Relaxed structures: Im-3m W(110) on P21/c LaVO4(011)

10 cells of W(110) on 1 of LaVO4(011), with [3-31] along [100]; the film is strained by −1.3% and −4.3% in the plane and +2.3% along its normal. The learned potential PET-MAD placed the film on the substrate, for up to three pairs of terminations. DFT then relaxed up to 6 Å on each side of the interface, with the rest of the substrate held and the rest of the film rigid, and the same atoms of each slab alone.

The interface (La16O64V16W60), relaxed in r2SCAN+rVV10:
156
Lattice="6.707 0 0 -1.8126 9.9311 0 0 0 48" pbc="T T F"
O 0.639 1.717 7.391
O 2.991 0.126 8.135
V 1.866 1.356 8.504
La 5.262 1.487 8.617
O 2.964 2.649 8.94
O -1.017 7.632 8.989
O 5.479 3.839 9.282
O 3.334 9.188 9.42
O 0.902 0.809 9.808
O 1.023 5.603 9.791
V 4.45 8.037 10.04
La 1.105 8.12 9.985
V -0.137 4.514 10.416
O 3.334 6.784 10.393
La 3.185 4.385 10.649
O 5.245 1.676 10.983
O 0.915 3.37 11.126
O -1.466 8.53 11.488
O 5.472 5.191 11.555
O 3.047 0.025 11.665
La 0.786 1.089 12.197
V 4.162 1.207 12.191
O 0.901 7.202 12.271
O 3.199 2.58 12.562
O 2.92 5.327 12.993
O 5.284 0.715 13.368
La 5.337 6.804 13.403
V 1.948 6.649 13.479
O 0.661 2.806 14.005
O 3.108 7.798 14.03
O -0.995 9.214 14.141
O 5.112 4.581 14.484
O 0.87 6.113 14.678
O 2.847 0.997 14.838
La 2.89 3.499 14.955
V -0.5 3.435 15.115
V -0.044 9.769 15.455
La 3.274 9.704 15.615
O 5.13 2.275 15.731
O 5.294 7.091 15.892
O 1.052 8.622 16.086
O 0.452 3.989 16.429
O 3.056 5.405 16.539
O 0.608 0.466 16.564
V 4.216 6.554 17.091
O 2.665 2.573 17.246
La 0.826 6.4 17.166
O 3.264 7.904 17.555
O 4.712 0.673 17.969
O 5.312 6.004 18.278
V 3.76 2.022 18.433
La 0.443 2.177 18.358
O 4.921 3.171 18.984
O 0.661 8.11 18.959
O 0.817 4.587 19.095
O -1.595 9.885 19.438
O 2.682 1.486 19.632
O 2.847 6.301 19.792
La 2.89 8.804 19.909
V -0.5 8.739 20.069
V 1.769 5.142 20.409
La 5.086 5.077 20.569
O 5.13 7.579 20.685
O 0.4 2.464 20.846
O 2.865 3.995 21.04
O 0.452 9.293 21.383
O 4.868 0.778 21.493
O 0.608 5.77 21.518
V 6.002 1.935 22.032
La 2.599 1.772 22.131
O 2.731 7.915 22.183
O 5.025 3.22 22.592
O 4.908 5.971 22.848
O 0.319 1.361 23.243
V 3.928 7.316 23.247
La 0.554 7.391 23.38
O 2.502 3.419 23.908
O 5.078 8.415 23.897
O 2.534 0.292 24.288
O 2.898 6.589 24.385
O 0.259 5.156 24.494
La 4.705 4.209 24.914
V 1.429 4.04 25.103
La 0.241 0.503 25.539
O 4.578 1.89 25.464
O 2.995 9.216 25.514
V 3.609 0.486 25.615
O 0.448 2.859 25.813
O 0.545 7.526 25.807
O 2.59 4.648 26.194
La 2.702 7.112 26.687
O 2.641 0.406 27.054
O 4.824 5.901 27.086
V -0.63 7.191 27.08
O 5.099 8.662 27.139
O 0.583 5.362 28.019
W 2.96 0.081 29.111
W -1.435 8.976 29.181
W -0.444 4.017 29.323
W 4.477 5.974 29.25
W 5.432 1.059 29.412
W 1.212 2.034 29.402
W 3.753 3.026 29.413
W 2.072 4.994 29.397
W 0.319 7.02 29.373
W 2.812 8.031 29.52
W 0.86 0.541 31.573
W 3.342 1.534 31.6
W 5.838 2.516 31.626
W 1.638 3.519 31.604
W 4.157 4.502 31.605
W -0.083 5.494 31.608
W 2.437 6.481 31.632
W 4.962 7.496 31.599
W 0.717 8.512 31.619
W 3.235 9.481 31.618
W 2.948 0.038 33.895
W 5.452 1.034 33.898
W 1.246 2.022 33.898
W 3.74 3.017 33.903
W -0.458 4.011 33.904
W 2.041 5.006 33.895
W 4.545 5.997 33.903
W 0.334 6.993 33.903
W 2.844 7.984 33.903
W -1.372 8.981 33.897
W 0.845 0.535 36.18
W 3.347 1.528 36.18
W 5.848 2.522 36.18
W 1.643 3.515 36.18
W 4.144 4.508 36.18
W -0.061 5.501 36.18
W 2.44 6.494 36.18
W 4.942 7.487 36.18
W 0.736 8.48 36.18
W 3.238 9.473 36.18
W 2.947 0.039 38.454
W 5.448 1.032 38.454
W 1.243 2.025 38.454
W 3.744 3.018 38.454
W -0.461 4.011 38.454
W 2.04 5.004 38.454
W 4.542 5.997 38.454
W 0.337 6.991 38.454
W 2.838 7.984 38.454
W -1.367 8.977 38.454
W 0.842 0.535 40.659
W 3.343 1.528 40.659
W 5.845 2.522 40.659
W 1.639 3.515 40.659
W 4.141 4.508 40.659
W -0.064 5.501 40.659
W 2.437 6.494 40.659
W 4.939 7.487 40.659
W 0.733 8.48 40.659
W 3.235 9.473 40.659

The strained slab of Im-3m W(110) alone (W60), relaxed in r2SCAN+rVV10:
60
Lattice="6.707 0 0 -1.8126 9.9311 0 0 0 25.6" pbc="T T F"
W 2.945 0.016 7.142
W 5.447 1.009 7.142
W 1.241 2.002 7.142
W 3.743 2.996 7.142
W -0.463 3.989 7.142
W 2.039 4.982 7.142
W 4.54 5.975 7.142
W 0.335 6.968 7.142
W 2.837 7.961 7.142
W -1.369 8.954 7.142
W 0.843 0.514 9.369
W 3.344 1.507 9.369
W 5.846 2.5 9.369
W 1.64 3.493 9.369
W 4.142 4.486 9.369
W -0.063 5.479 9.369
W 2.438 6.472 9.369
W 4.94 7.465 9.369
W 0.734 8.459 9.369
W 3.236 9.452 9.369
W 2.946 0.017 11.665
W 5.447 1.01 11.665
W 1.242 2.003 11.665
W 3.743 2.996 11.665
W -0.462 3.99 11.665
W 2.039 4.983 11.665
W 4.541 5.976 11.665
W 0.335 6.969 11.665
W 2.837 7.962 11.665
W -1.369 8.955 11.665
W 0.843 0.514 13.943
W 3.345 1.507 13.943
W 5.846 2.5 13.943
W 1.641 3.493 13.943
W 4.142 4.486 13.943
W -0.063 5.479 13.943
W 2.438 6.472 13.943
W 4.94 7.465 13.943
W 0.734 8.459 13.943
W 3.236 9.452 13.943
W 2.945 0.017 16.217
W 5.446 1.01 16.217
W 1.241 2.003 16.217
W 3.742 2.997 16.217
W -0.463 3.99 16.217
W 2.038 4.983 16.217
W 4.54 5.976 16.217
W 0.334 6.969 16.217
W 2.836 7.962 16.217
W -1.369 8.955 16.217
W 0.84 0.514 18.423
W 3.341 1.507 18.423
W 5.843 2.5 18.423
W 1.637 3.493 18.423
W 4.139 4.486 18.423
W -0.067 5.479 18.423
W 2.435 6.473 18.423
W 4.937 7.466 18.423
W 0.731 8.459 18.423
W 3.233 9.452 18.423
